Relaxed surfaces of Ga2Te3 (P42/mnm)

Miller indices refer to the conventional cell with roughly a = 5.9 Å, c = 18.2 Å. A slab's termination, or an adsorbate's site, needn't be the most stable one. Unless it was free, the lattice is the bulk crystal's, which may come from another functional.

A (320) slab (56 Ga and 84 Te atoms), relaxed in r2SCAN+rVV10 with the first 64 atoms held:
140
Lattice="18.2118 0 0 0 21.3286 0 0 0 28.1782" pbc="T T F"
Ga 4.553 0.82 11.628
Ga 13.659 0.82 11.628
Ga 1.523 11.485 11.628
Ga 16.689 11.485 11.628
Te 6.168 13.356 12.002
Te 12.044 13.356 12.002
Te 0 13.522 12.036
Te 9.106 2.868 12.052
Te 2.938 2.835 12.217
Te 15.274 2.835 12.217
Ga 4.553 4.922 12.448
Ga 13.659 4.922 12.448
Ga 7.583 15.586 12.448
Ga 10.629 15.586 12.448
Te 2.938 7.009 12.679
Te 15.274 7.009 12.679
Te 9.106 6.976 12.845
Te 0 17.651 12.861
Te 6.168 17.816 12.894
Te 12.044 17.816 12.894
Ga 4.553 9.024 13.269
Ga 13.659 9.024 13.269
Ga 1.523 19.688 13.269
Ga 16.689 19.688 13.269
Te 6.168 0.231 13.643
Te 12.044 0.231 13.643
Te 0 0.396 13.676
Te 9.106 11.072 13.693
Te 2.938 11.039 13.858
Te 15.274 11.039 13.858
Ga 7.583 2.461 14.089
Ga 10.629 2.461 14.089
Ga 4.553 13.125 14.089
Ga 13.659 13.125 14.089
Te 2.938 15.212 14.32
Te 15.274 15.212 14.32
Te 0 4.526 14.502
Te 6.168 4.691 14.535
Te 12.044 4.691 14.535
Te 9.106 15.179 14.486
Ga 1.523 6.563 14.909
Ga 16.689 6.563 14.909
Ga 4.553 17.227 14.909
Ga 13.659 17.227 14.909
Te 6.168 8.434 15.284
Te 12.044 8.434 15.284
Te 0 8.6 15.317
Te 9.106 19.275 15.333
Te 2.938 19.242 15.499
Te 15.274 19.242 15.499
Ga 4.553 0 15.73
Ga 13.659 0 15.73
Ga 7.583 10.664 15.73
Ga 10.629 10.664 15.73
Te 2.938 2.087 15.961
Te 15.274 2.087 15.961
Te 9.106 2.054 16.126
Te 0 12.729 16.143
Te 6.168 12.894 16.176
Te 12.044 12.894 16.176
Ga 4.553 4.102 16.55
Ga 13.659 4.102 16.55
Ga 1.523 14.766 16.55
Ga 16.689 14.766 16.55
Te 9.104 0.132 7.34
Te 3.089 3.939 7.64
Te 3.168 8.138 8.231
Ga 4.179 5.873 8.775
Te 9.247 7.831 8.835
Te 6.573 18.596 8.952
Te 11.626 18.668 9.019
Ga 7.443 21.026 9.265
Ga 10.779 21.116 9.259
Te 0.136 1.374 9.367
Te 3.021 12.07 9.401
Te 5.716 1.568 9.494
Te 12.526 1.661 9.502
Te 15.147 11.897 9.55
Ga 4.329 9.83 9.665
Ga 1.737 3.417 9.81
Te 3.087 16.242 9.968
Te 15.116 16.21 10.001
Te 6.15 5.265 10.341
Te 12.294 5.256 10.298
Ga 17.011 3.242 10.353
Te 0.072 5.4 10.376
Te 9.098 15.978 10.413
Ga 14.083 13.992 10.482
Ga 4.222 14.124 10.503
Ga 13.501 18.132 10.704
Ga 4.752 18.169 10.704
Ga 7.676 7.399 10.766
Ga 10.854 7.368 10.884
Te 0.05 9.471 11.09
Te 2.966 20.121 11.079
Te 15.249 20.131 11.069
Te 12.226 9.566 11.208
Te 6.261 9.653 11.329
Te 9.133 21.282 11.448
Te 9.043 6.142 16.799
Te 12.048 16.65 16.956
Te 0.018 16.803 17.02
Te 2.924 6.105 17.111
Te 15.258 6.133 17.122
Te 5.93 16.743 17.062
Ga 7.423 18.9 17.305
Ga 13.566 8.181 17.419
Ga 10.597 18.86 17.396
Ga 4.703 8.045 17.458
Te 2.975 10.165 17.546
Te 15.017 10.378 17.623
Te 9.093 10.115 17.743
Ga 4.111 12.495 17.745
Ga 1.193 1.715 17.831
Te 12.014 21.09 17.802
Te 5.846 20.916 17.939
Te 18.126 20.895 17.946
Ga 16.47 1.586 18.394
Te 6.012 3.517 18.545
Ga 3.999 18.52 18.475
Te 12.184 3.642 18.632
Ga 14.067 16.57 18.565
Te 15.193 14.296 18.731
Te 18.087 3.639 18.75
Ga 10.632 5.78 18.836
Ga 13 12.234 18.82
Te 2.987 14.453 18.77
Ga 7.394 5.712 18.858
Te 9.008 18.481 19.349
Ga 16.698 9.874 19.447
Ga 13.986 20.588 19.413
Te 6.077 7.886 19.546
Ga 1.321 9.91 19.524
Te 12.218 7.77 19.571
Te 18.163 7.772 19.612
Te 15.117 18.394 19.951
Ga 14.049 5.383 20.107
Te 18.113 11.861 20.266
Te 14.957 1.311 20.487
Te 9.06 5.291 20.818

A (212) slab (40 Ga and 60 Te atoms), relaxed in r2SCAN+rVV10 with the first 50 atoms held:
100
Lattice="13.2274 0 0 2.6455 18.9648 0 0 0 28.8548" pbc="T T F"
Ga 10.582 0.752 11.366
Te 12.553 2.397 11.572
Te 13.893 11.877 11.563
Ga 9.259 13.528 11.786
Te 11.417 15.088 12.082
Te 9.863 5.638 12.193
Ga 11.905 7.324 12.211
Ga 6.614 16.807 12.211
Te 8.656 18.494 12.229
Te 7.102 9.043 12.34
Ga 9.259 10.603 12.636
Te 3.32 2.769 12.85
Te 4.625 12.254 12.859
Ga 5.291 4.415 13.056
Te 13.947 5.91 13.13
Te 15.038 15.425 13.241
Ga 2.645 7.693 13.481
Ga 10.582 17.176 13.481
Te 11.417 9.445 13.721
Te 12.508 18.959 13.832
Ga 5.291 1.49 13.906
Te 7.262 3.136 14.112
Te 8.602 12.615 14.103
Ga 3.968 14.266 14.326
Te 6.126 15.826 14.622
Te 4.572 6.376 14.733
Te 0.719 0.267 14.77
Ga 6.614 8.062 14.751
Ga 14.55 17.545 14.751
Te 1.811 9.781 14.88
Ga 3.968 11.341 15.176
Te 11.257 3.507 15.391
Te 12.562 12.992 15.399
Ga 13.227 5.153 15.597
Te 8.656 6.648 15.67
Te 9.747 16.163 15.781
Ga 10.582 8.432 16.022
Ga 5.291 17.914 16.022
Te 6.126 10.183 16.262
Te 4.572 0.733 16.373
Ga 13.227 2.228 16.446
Te 3.311 13.354 16.644
Te 1.971 3.874 16.652
Ga 11.905 15.004 16.867
Te 14.062 16.564 17.163
Te 8.656 1.005 17.31
Te 12.508 7.114 17.274
Ga 1.323 8.801 17.292
Ga 9.259 18.283 17.292
Te 9.747 10.52 17.421
Te 5.983 16.736 7.115
Ga 2.999 16.095 7.308
Te 0.626 1.175 7.726
Te 1.958 10.801 7.837
Te 11.092 4.666 7.969
Te 12.467 14.123 7.974
Te 10.048 17.475 8.429
Ga 2.34 2.807 8.565
Ga 5.347 18.786 8.602
Ga 7.924 16.211 8.72
Te 4.556 1.639 8.904
Ga 12.984 5.968 8.939
Ga 4.302 7.126 8.895
Ga 14.385 12.901 9.194
Te 2.093 5.176 9.529
Te 3.41 14.335 9.513
Ga 11.87 15.988 9.61
Te 13.934 17.711 9.735
Te 12.4 8.35 9.834
Te 8.655 1.996 10.206
Ga 1.45 9.863 10.157
Ga 10.631 3.654 10.329
Te 9.925 11.509 10.32
Te 5.942 5.195 10.514
Te 7.125 14.679 10.672
Ga 2.667 16.386 10.922
Te 3.492 8.64 11.216
Te 4.616 18.193 11.174
Ga 7.722 6.731 11.396
Ga 12.055 11.88 17.726
Te 5.913 4.36 18.091
Te 8.203 13.804 18.123
Ga 13.529 18.951 18.096
Ga 7.879 6.104 18.196
Te 4.811 16.728 18.28
Te 3.267 7.506 18.438
Ga 8.079 3.2 18.58
Ga 5.062 9.353 18.577
Te 12.774 1.345 18.918
Te 13.915 10.695 18.99
Te 10.842 13.989 19.102
Te 9.904 4.778 19.232
Ga 7.059 16.021 19.426
Ga 8.835 9.829 19.747
Te 9.001 17.688 19.741
Te 4.781 11.58 19.841
Te 7.059 7.973 19.857
Ga 7.055 12.708 20.4
Te 9.04 11.449 21.613
Te 6.456 14.868 21.659

A (211) slab (32 Ga and 48 Te atoms), relaxed in r2SCAN+rVV10 with the first 38 atoms held:
80
Lattice="13.2274 0 0 -5.291 18.4029 0 0 0 26.041" pbc="T T F"
Te 1.926 3.978 10.806
Te 5.957 10.245 11.044
Te 8.611 1.046 11.061
Ga 3.968 5.647 11.057
Ga 7.936 14.848 11.057
Te -0.835 7.331 11.422
Ga 10.582 2.648 11.493
Ga 1.323 11.85 11.493
Te -3.365 16.566 11.651
Te 6.01 4.119 11.772
Ga 1.323 8.835 11.93
Ga 5.291 18.037 11.93
Te 3.48 13.353 12.001
Te 12.553 1.235 12.362
Ga 7.936 5.837 12.366
Te 9.916 10.439 12.379
Ga -1.323 15.038 12.366
Te 0.719 16.706 12.617
Te 3.48 7.538 12.846
Te 7.102 13.527 13.195
Te 9.863 4.359 13.424
Te 3.32 1.427 13.679
Ga -1.323 6.027 13.675
Te 0.666 10.626 13.662
Ga 2.645 15.228 13.675
Te 7.102 7.712 14.04
Ga 5.291 3.028 14.111
Ga 9.259 12.23 14.111
Te 4.572 16.946 14.269
Te 0.719 4.499 14.39
Ga 5.291 0.014 14.548
Ga 9.259 9.215 14.548
Te -1.811 13.734 14.619
Te 7.262 1.616 14.98
Ga 2.645 6.217 14.984
Te 4.625 10.82 14.997
Ga 6.614 15.418 14.984
Te -4.572 17.087 15.235
Te 7.22 9.597 7.272
Ga 7.069 14.764 7.36
Te -1.964 15.609 7.368
Te 4.687 12.955 7.811
Te 0.655 0.454 8.377
Te 2.164 16.156 8.648
Te 4.388 6.745 8.797
Ga -0.005 14.945 8.812
Ga 6.616 11.517 8.883
Te 11.072 3.819 9.149
Ga -2.576 17.382 9.139
Te 8.688 13.137 9.234
Ga 2.445 1.929 9.294
Ga 6.458 8.231 9.369
Te 4.621 0.753 9.635
Ga 3.943 14.561 9.71
Te 2.174 10.064 9.822
Te 5.977 16.293 10.028
Ga -0.306 5.096 10.188
Te 8.648 7.034 10.209
Te -0.808 13.148 10.562
Te -1.838 7.917 15.48
Te 1.934 14.031 15.832
Ga -2.339 15.969 15.853
Te 4.605 4.772 16.013
Te 8.408 11.001 16.219
Ga 6.639 6.504 16.331
Te 11.252 1.909 16.406
Ga 0.2 0.733 16.747
Ga 4.124 12.834 16.672
Te 1.894 7.928 16.807
Ga -0.069 3.683 16.902
Te -0.49 17.246 16.892
Ga 10.587 6.12 17.229
Ga 3.966 9.548 17.158
Te 6.194 14.32 17.244
Te 8.418 4.909 17.393
Te 1.99 2.208 17.664
Te 5.895 8.11 18.23
Te -0.681 5.456 18.674
Ga 3.513 6.301 18.681
Te 3.362 11.468 18.769

A (213) slab (40 Ga and 60 Te atoms), relaxed in r2SCAN+rVV10 with the first 40 atoms held:
100
Lattice="13.2274 0 0 -2.6455 19.866 0 0 0 27.627" pbc="T T F"
Te 1.811 11.18 11.903
Ga 5.291 2.831 11.997
Te 7.262 4.49 11.991
Ga 6.614 9.458 11.995
Ga 3.968 12.764 11.997
Te -0.666 14.43 12.007
Te 9.747 17.624 11.98
Ga 5.291 19.391 11.995
Te 9.863 1.339 12.115
Te 4.572 7.783 12.192
Te 0.719 1.729 13.01
Te 8.656 8.173 13.087
Ga 11.905 0.054 13.207
Te 11.257 5.022 13.211
Ga 0 6.681 13.205
Ga 10.582 9.987 13.207
Te 6.126 11.754 13.221
Te 3.311 14.948 13.195
Ga -1.323 16.614 13.205
Te 0.835 18.198 13.299
Te 9.747 12.236 14.328
Ga 2.645 0.582 14.42
Ga 0 3.888 14.422
Te 1.971 5.547 14.416
Ga 1.323 10.515 14.42
Ga -1.323 13.821 14.422
Te 7.271 15.487 14.432
Te 4.456 18.681 14.406
Te 4.572 2.396 14.54
Te -0.719 8.84 14.617
Te 8.656 2.786 15.435
Te 3.365 9.23 15.512
Ga 6.614 1.111 15.632
Te 5.966 6.079 15.636
Ga 7.936 7.737 15.63
Ga 5.291 11.044 15.632
Te 0.835 12.811 15.647
Te -1.98 16.005 15.62
Ga 6.614 17.67 15.63
Te 8.771 19.255 15.724
Te 7.164 15.521 7.135
Te 9.89 12.388 7.307
Te 5.833 6.312 8.144
Te 8.728 19.378 8.2
Te -1.774 16.161 8.352
Te 8.532 2.871 8.464
Ga 9.321 14.679 8.453
Ga -0.951 8.901 8.731
Ga 7.106 17.427 8.714
Ga 7.719 7.742 8.932
Ga 10.31 4.575 8.955
Te 1.928 16.762 9.308
Ga 10.584 1.63 9.536
Te 12.495 3.414 9.462
Te 7.104 10.21 9.522
Te 2.013 0.311 9.58
Te 10.07 7.05 9.592
Te 4.69 13.43 9.624
Ga -2.394 18.3 9.599
Ga 9.36 11.764 9.72
Te 5.993 0.636 10.619
Ga 5.333 5.605 10.604
Te 0.65 7.132 10.58
Te 3.362 3.938 10.702
Ga 3.76 15.632 10.686
Ga 1.245 18.805 10.724
Te 11.428 10.663 10.858
Te 8.705 13.957 10.952
Te 6.073 17.073 11.06
Ga 2.426 8.765 11.269
Ga 10.802 1.803 16.358
Te 4.509 13.362 16.567
Te 1.877 16.478 16.675
Te -0.847 19.772 16.769
Te 9.865 6.631 16.925
Ga 9.337 11.63 16.903
Ga 6.822 14.802 16.941
Te 12.577 3.436 17.047
Ga 7.894 4.964 17.023
Te 7.235 9.933 17.008
Ga 1.222 18.67 17.907
Te 3.158 3.518 18.035
Te 11.214 10.258 18.047
Ga -0.251 12.134 18.028
Te 5.892 17.005 18.003
Te 6.123 0.358 18.105
Ga 2.643 8.939 18.091
Te 0.732 7.155 18.165
Te 8.654 13.673 18.319
Ga 5.508 2.826 18.695
Ga 2.917 5.994 18.672
Ga 0.951 1.667 18.896
Ga 3.476 13.008 18.913
Te 4.695 7.698 19.163
Ga 1.261 15.756 19.174
Te -0.871 14.274 19.275
Te 1.854 11.057 19.427
Te 7.395 4.257 19.483
Te 0.692 18.047 20.32
Te 3.418 14.913 20.492

A (322) slab (56 Ga and 84 Te atoms), relaxed in r2SCAN+rVV10 with the first 71 atoms held:
140
Lattice="19.1484 0 0 5.4824 20.612 0 0 0 28.4338" pbc="T T F"
Ga 9.195 0.101 11.496
Te 5.953 18.328 11.519
Te 10.948 12.795 11.616
Te 20.522 12.806 11.632
Ga 19.527 15.179 11.763
Te 6.283 7.056 11.88
Te 1.464 1.77 11.974
Ga 14.818 9.64 12.033
Ga 7.985 19.946 12.033
Te 15.857 7.205 12.092
Te 11.038 1.918 12.186
Ga 22.424 14.408 12.303
Te 21.43 16.781 12.434
Te 16.851 11.259 12.547
Te 11.855 16.792 12.45
Ga 8.126 8.874 12.57
Ga 3.417 3.336 12.84
Te 7.276 11.407 12.758
Ga 15.732 13.642 12.84
Te 11.872 5.57 12.922
Te 2.298 5.718 13.134
Ga 11.023 8.103 13.11
Te 7.293 0.185 13.23
Te 16.867 0.197 13.247
Ga 15.872 2.569 13.378
Te 8.11 15.059 13.495
Ga 4.33 7.337 13.648
Te 3.291 9.772 13.589
Ga 16.646 17.643 13.648
Te 17.685 15.207 13.707
Te 12.866 9.921 13.8
Ga 18.769 1.799 13.918
Te 17.775 4.171 14.049
Te 8.201 4.182 14.065
Ga 9.953 16.876 14.185
Te 18.678 19.261 14.161
Te 9.104 19.41 14.373
Ga 12.077 1.032 14.455
Ga 5.244 11.338 14.455
Te 13.699 13.572 14.537
Te 4.125 13.721 14.749
Ga 12.85 16.106 14.725
Te 9.12 8.188 14.845
Te 18.695 8.199 14.861
Ga 17.7 10.572 14.992
Te 4.455 2.449 15.11
Te 5.119 17.775 15.203
Te 14.03 2.598 15.321
Ga 12.991 5.033 15.262
Ga 6.158 15.339 15.262
Te 14.693 17.923 15.415
Ga 20.597 9.801 15.532
Te 10.028 12.185 15.679
Te 19.602 12.173 15.663
Ga 6.298 4.267 15.8
Te 15.023 6.652 15.776
Te 5.449 6.8 15.988
Ga 13.904 9.034 16.07
Ga 7.071 19.34 16.07
Te 10.044 0.963 16.152
Ga 9.195 3.496 16.34
Te 0.47 1.111 16.363
Te 10.948 16.19 16.46
Te 20.522 16.201 16.476
Ga 19.527 18.574 16.607
Te 6.283 10.452 16.724
Te 1.464 5.165 16.818
Ga 2.503 2.73 16.877
Te 15.857 10.6 16.936
Ga 14.818 13.036 16.877
Te 11.038 5.314 17.03
Te 7.129 18.945 7.091
Te 2.679 2.474 7.63
Ga 6.903 14.635 7.639
Te 11.941 13.287 7.723
Ga 2.955 0.041 8.356
Te 7.993 11.922 8.448
Te 22.457 17.334 8.404
Te 3.476 6.408 8.686
Ga 5.275 18.991 8.937
Te 17.736 0.703 9.134
Te 8.176 0.776 9.21
Ga 4.009 3.9 9.207
Ga 21.457 19.507 9.171
Ga 9.946 13.477 9.336
Te 18.554 15.709 9.346
Te 8.977 15.959 9.311
Te 4.23 10.488 9.461
Ga 12.433 2.06 9.665
Te 13.864 10.015 9.707
Te 18.823 4.745 9.852
Ga 13.019 12.486 9.973
Ga 4.871 8.186 10.06
Ga 17.832 17.952 10.125
Te 9.922 19.671 10.24
Te 19.237 20.058 10.331
Ga 6.28 11.932 10.383
Te 5.187 14.372 10.414
Ga 17.879 6.987 10.495
Te 14.81 14.329 10.545
Ga 20.704 6.39 10.613
Te 19.65 8.773 10.616
Te 10.039 8.849 10.841
Ga 6.292 0.82 10.946
Te 14.984 3.166 10.853
Te 5.522 3.393 11.191
Ga 7.195 15.971 11.183
Te 15.499 18.151 11.299
Ga 14.127 5.361 11.695
Ga 22.326 17.911 16.869
Te 11.588 19.102 17.019
Ga 3.15 7.093 17.201
Ga 7.989 12.342 17.326
Te 16.883 14.489 17.473
Te 21.406 20.161 17.495
Te 7.015 14.763 17.607
Ga 15.727 16.804 17.662
Te 12.045 8.981 17.891
Ga 11.093 11.465 17.917
Te 21.552 9.313 17.974
Te 7.277 3.542 18.054
Te 16.752 3.601 18.211
Ga 18.456 5.417 18.292
Ga 15.558 5.961 18.421
Te 7.624 18.416 18.369
Ga 10.975 0.296 18.535
Te 17.62 18.515 18.472
Te 13.052 12.995 18.812
Ga 9.661 19.93 18.827
Ga 12.469 4.185 18.939
Te 3.773 1.928 18.969
Te 17.537 7.617 19.003
Ga 12.853 18.93 19.441
Te 12.902 1.801 19.495
Te 13.955 16.611 19.508
Ga 14.042 10.301 19.605
Te 9.106 11.582 19.563
Te 8.818 0.425 19.921
Te 13.669 6.042 20.166
Te 10.837 19.285 21.027

A (112) slab (24 Ga and 36 Te atoms), relaxed in r2SCAN+rVV10 with the first 22 atoms held:
60
Lattice="8.3658 0 0 0 20.0413 0 0 0 25.6377" pbc="T T F"
Te 4.183 5.65 10.931
Te 0 5.661 10.906
Te 1.909 2.113 11.592
Te 6.457 2.113 11.592
Te 4.183 18.423 11.979
Ga 4.183 3.399 12.183
Ga 4.183 13.419 12.183
Te 0 18.27 12.311
Ga 2.091 9.793 12.819
Ga 6.274 9.793 12.819
Te 2.105 14.803 12.819
Te 6.26 14.803 12.819
Ga 2.091 19.814 12.819
Ga 6.274 19.814 12.819
Te 0 11.336 13.327
Ga 4.183 6.167 13.455
Ga 4.183 16.187 13.455
Te 4.183 11.184 13.659
Te 1.909 7.453 14.045
Te 6.457 7.453 14.045
Te 0 3.904 14.732
Te 4.183 3.915 14.707
Te 8.298 7.345 7.175
Te 2.222 3.745 7.597
Te 6.194 3.728 7.574
Ga 5.947 11.094 8.106
Te 0.027 0.271 8.178
Te 4.203 -0.002 8.382
Ga 0.016 4.998 8.358
Ga 2.232 1.572 8.985
Ga 6.174 1.577 8.99
Te 6.369 16.613 9.004
Ga 0.056 15.155 9.092
Te 2.124 16.586 9.175
Te 4.14 13.05 9.509
Te 8.08 12.658 9.575
Ga 0.044 18.151 9.617
Ga 8.15 7.917 9.655
Ga 2.032 11.657 9.654
Te 2.167 9.147 10.234
Te 5.99 9.222 10.299
Te 5.99 0.343 15.339
Te 2.167 0.418 15.404
Ga 8.15 1.648 15.983
Ga 0.044 11.456 16.021
Ga 2.032 17.949 15.983
Te 4.14 16.557 16.129
Te 8.08 16.949 16.063
Te 2.124 13.021 16.462
Ga 0.056 14.451 16.546
Ga 6.174 7.988 16.647
Te 6.369 12.993 16.633
Ga 2.232 7.993 16.653
Ga 0.016 4.567 17.28
Te 4.203 9.567 17.256
Te 0.027 9.294 17.46
Ga 5.947 18.512 17.532
Te 2.222 5.82 18.041
Te 6.194 5.837 18.064
Te 8.298 2.22 18.462

A (112) slab (24 Ga and 36 Te atoms), relaxed in r2SCAN+rVV10 with the first 22 atoms held:
60
Lattice="8.3658 0 0 0 20.0413 0 0 0 25.6377" pbc="T T F"
Te 4.183 5.65 10.931
Te 0 5.661 10.906
Te 1.909 2.113 11.592
Te 6.457 2.113 11.592
Te 4.183 18.423 11.979
Ga 4.183 3.399 12.183
Ga 4.183 13.419 12.183
Te 0 18.27 12.311
Ga 2.091 9.793 12.819
Ga 6.274 9.793 12.819
Te 2.105 14.803 12.819
Te 6.26 14.803 12.819
Ga 2.091 19.814 12.819
Ga 6.274 19.814 12.819
Te 0 11.336 13.327
Ga 4.183 6.167 13.455
Ga 4.183 16.187 13.455
Te 4.183 11.184 13.659
Te 1.909 7.453 14.045
Te 6.457 7.453 14.045
Te 0 3.904 14.732
Te 4.183 3.915 14.707
Te 8.304 7.352 7.177
Te 2.257 3.799 7.649
Te 6.158 3.778 7.628
Ga 5.957 11.095 8.099
Te 0.023 0.289 8.179
Te 4.198 0.011 8.381
Ga 0.015 4.992 8.35
Ga 2.232 1.594 8.975
Ga 6.168 1.591 8.983
Te 6.357 16.625 9.022
Ga 0.049 15.169 9.082
Te 2.116 16.598 9.11
Te 4.148 13.052 9.503
Ga 2.031 11.674 9.648
Te 8.075 12.67 9.585
Ga 0.048 18.156 9.609
Ga 8.157 7.925 9.656
Te 2.17 9.159 10.23
Te 5.992 9.222 10.299
Te 5.992 0.343 15.339
Te 2.17 0.406 15.408
Ga 8.157 1.64 15.982
Ga 0.048 11.45 16.028
Ga 2.031 17.933 15.99
Te 4.148 16.554 16.134
Te 8.075 16.936 16.052
Te 2.116 13.008 16.528
Te 6.357 12.982 16.615
Ga 0.049 14.437 16.556
Ga 2.232 7.971 16.663
Ga 6.168 7.974 16.655
Ga 0.015 4.573 17.287
Te 4.198 9.554 17.257
Te 0.023 9.276 17.459
Ga 5.957 18.511 17.538
Te 2.257 5.766 17.989
Te 6.158 5.787 18.01
Te 8.304 2.214 18.461

A (311) slab (48 Ga and 72 Te atoms), relaxed in r2SCAN+rVV10 with the first 57 atoms held:
120
Lattice="18.7064 0 0 -5.6119 18.3076 0 0 0 28.0663" pbc="T T F"
Te -2.034 12.833 11.388
Ga 14.965 2.28 11.614
Te 0.854 3.704 11.632
Te 7.646 12.85 11.551
Te 4.758 16.133 11.907
Ga 9.353 17.557 11.925
Te -2.034 6.987 11.989
Ga 2.806 5.389 12.235
Ga 12.159 5.389 12.235
Te 7.646 7.004 12.151
Te -4.758 16.166 12.232
Ga 0 11.529 12.544
Te 7.495 0.861 12.706
Te 16.823 0.859 12.694
Te 4.683 10.013 12.688
Te 14.024 10.015 12.713
Ga 0 8.499 12.856
Te 4.758 3.862 13.168
Te 11.06 13.024 13.249
Ga -2.806 14.639 13.165
Ga 6.547 14.639 13.165
Te 2.034 13.041 13.412
Ga 9.353 2.471 13.475
Te 13.948 3.895 13.493
Te 11.06 7.178 13.849
Te -0.854 16.324 13.768
Ga 3.741 17.748 13.786
Te 2.034 7.195 14.012
Ga 6.547 5.58 14.096
Ga 15.9 5.58 14.096
Te 8.336 16.357 14.093
Ga 13.094 11.72 14.405
Te -0.929 10.204 14.549
Te 1.883 1.052 14.567
Te 11.211 1.051 14.555
Te 8.412 10.206 14.573
Ga 13.094 8.69 14.717
Te -0.854 4.053 15.029
Ga 0.935 14.83 15.026
Ga 10.289 14.83 15.026
Te 5.449 13.215 15.11
Ga 3.741 2.662 15.336
Te -3.578 13.232 15.272
Te 8.336 4.086 15.354
Te 12.241 16.515 15.629
Ga -1.871 17.939 15.647
Te 5.449 7.369 15.71
Te 15.129 7.386 15.873
Ga 0.935 5.772 15.957
Ga 10.289 5.772 15.957
Te 2.724 16.548 15.954
Ga 7.483 11.911 16.266
Te 5.599 1.242 16.416
Te 14.978 1.243 16.428
Te 2.8 10.397 16.434
Te 12.165 10.395 16.409
Ga 7.483 8.881 16.577
Te 11.976 9.436 7.294
Te 9.415 12.744 7.539
Ga 12.069 14.462 7.551
Te 9.397 6.26 8.181
Te -2.79 15.368 8.156
Ga 12.062 4.559 8.539
Te 0.037 0.282 8.874
Te 6.489 9.579 9.04
Ga 11.066 11.176 8.973
Ga 11.059 8.068 9.283
Te 15.759 3.545 9.406
Te 3.737 12.887 9.36
Te 13.161 12.66 9.6
Ga 8.883 13.983 9.649
Ga -1.014 14.699 9.84
Ga -3.633 17.095 9.871
Te 1.114 15.97 10.046
Ga 1.636 1.73 10.129
Te 3.659 6.451 10.056
Te 10.481 15.97 10.057
Te 13.125 6.711 10.225
Ga 8.846 5.493 10.498
Ga 5.402 11.372 10.569
Te 3.76 0.557 10.715
Ga -1.296 4.828 10.75
Te 13.153 0.64 10.751
Ga 5.357 8.195 10.92
Te 0.934 9.822 10.856
Te 10.019 9.806 10.92
Ga 2.812 14.355 11.247
Te 10.426 3.587 11.282
Ga 12.267 14.367 11.319
Ga -4.342 15.386 16.504
Te 12.05 4.144 17.032
Te -0.077 13.549 17.017
Ga 4.507 14.873 16.954
Te 2.745 4.281 17.181
Te 9.528 13.435 17.161
Ga 16.757 2.951 17.289
Ga 14.2 5.487 17.444
Te 6.536 16.668 17.359
Te -0.085 7.424 17.64
Ga 11.164 18.133 17.644
Te 9.481 7.566 17.76
Te -2.683 16.65 17.837
Ga 4.691 6.001 17.871
Te 6.277 10.575 18.133
Ga 1.923 12.251 18.113
Te -0.079 1.478 18.318
Ga 8.676 15.617 18.324
Ga 1.942 8.887 18.44
Te 9.277 1.514 18.554
Ga 11.457 0.327 18.925
Te 6.409 4.354 19.002
Te 15.918 4.696 19.068
Te 3.875 13.712 19.09
Ga 8.488 5.683 19.32
Ga 11.021 3.211 19.543
Te 3.914 7.672 19.628
Te 10.362 16.759 19.743
Te 0.98 10.74 20
Te 13.073 1.731 20.219
Te 10.303 5.175 21.015

A (214) slab (40 Ga and 60 Te atoms), relaxed in r2SCAN+rVV10 with the first 41 atoms held:
100
Lattice="13.2274 0 0 5.291 21.0629 0 0 0 27.2116" pbc="T T F"
Te 17.684 20.021 11.311
Ga 13.227 7.962 11.5
Te 11.257 6.315 11.697
Te 7.271 16.851 11.705
Te 13.947 3.021 11.876
Ga 11.905 15.196 11.887
Te 9.747 13.611 11.976
Ga 11.905 1.38 12.265
Ga 14.55 11.911 12.265
Ga 6.614 19.158 12.644
Te 8.771 20.743 12.554
Te 12.508 10.27 12.654
Te 1.971 6.975 12.833
Te 11.248 17.502 12.826
Ga 13.227 5.329 13.03
Te 14.062 14.333 13.219
Te 4.572 3.86 13.319
Ga 2.645 2.044 13.409
Ga 5.291 12.576 13.409
Te 3.365 10.76 13.498
Te 7.102 0.287 13.598
Ga 7.936 9.291 13.787
Te 5.966 7.644 13.985
Te 15.207 18.18 13.992
Te 8.656 4.35 14.163
Ga 6.614 16.525 14.174
Te 4.456 14.94 14.263
Ga 6.614 2.709 14.553
Ga 9.259 13.24 14.553
Te 11.417 1.009 14.842
Te 7.217 11.599 14.942
Ga 14.55 20.487 14.931
Te 9.907 8.305 15.121
Te 5.957 18.832 15.113
Ga 7.936 6.658 15.318
Te 8.771 15.662 15.507
Te 12.508 5.189 15.607
Ga 10.582 3.373 15.696
Ga 13.227 13.905 15.696
Te 11.301 12.089 15.786
Te 1.811 1.616 15.886
Te 4.681 14.403 7.337
Te 5.564 18.667 7.298
Ga 4.494 16.679 8.436
Te 2.132 1.216 8.645
Te 13.714 8.31 8.929
Te 9.784 18.703 8.928
Ga 6.96 10.995 9.105
Ga 5.827 20.388 9.116
Ga 15.624 9.815 9.442
Te 12.56 15.585 9.449
Te 6.097 1.575 9.612
Te 3.212 4.944 9.601
Te 14.981 12.351 9.7
Ga 3.952 13.945 9.784
Ga 4.999 6.699 9.859
Ga 9.308 20.998 9.942
Te 14.054 19.467 10.098
Te 4.762 9.246 10.164
Ga 11.893 18.019 10.288
Te 7.2 5.616 10.416
Ga 5.322 3.805 10.721
Te 16.551 16.336 10.677
Te 9.989 2.455 10.903
Te 6.079 13.021 10.984
Ga 8.12 0.665 11.14
Te 8.574 9.436 11.13
Ga 10.352 11.139 11.617
Te 14.012 8.854 16.144
Ga 15.806 10.77 16.09
Te 9.938 19.452 16.171
Te 12.422 16.306 16.353
Ga 14.738 17.778 16.555
Te 3.152 5.324 16.819
Ga 2.993 7.88 16.945
Ga 4.059 14.685 16.897
Ga 3.868 0.679 17.148
Te 6.175 2.193 17.131
Te 15.143 13.033 17.253
Ga 5.503 4.647 17.431
Te 13.778 20.078 17.367
Te 4.577 9.755 17.462
Ga 13.885 3.631 17.713
Te 7.242 6.494 17.988
Ga 7.7 15.272 17.958
Te 16.567 16.851 18.08
Te 9.991 2.828 18.178
Te 5.908 13.431 18.201
Ga 10.506 12.044 18.356
Ga 9.517 5.277 18.533
Te 8.554 10.312 18.558
Ga 11.438 16.17 18.745
Ga 9.292 18.969 18.721
Te 7.116 17.558 18.919
Ga 10.672 9.106 19.219
Te 11.348 6.671 19.53
Te 12.497 10.837 19.518
Te 9.781 14.309 19.466
Te 3.417 0.295 19.627
Te 11.417 18.214 20.139
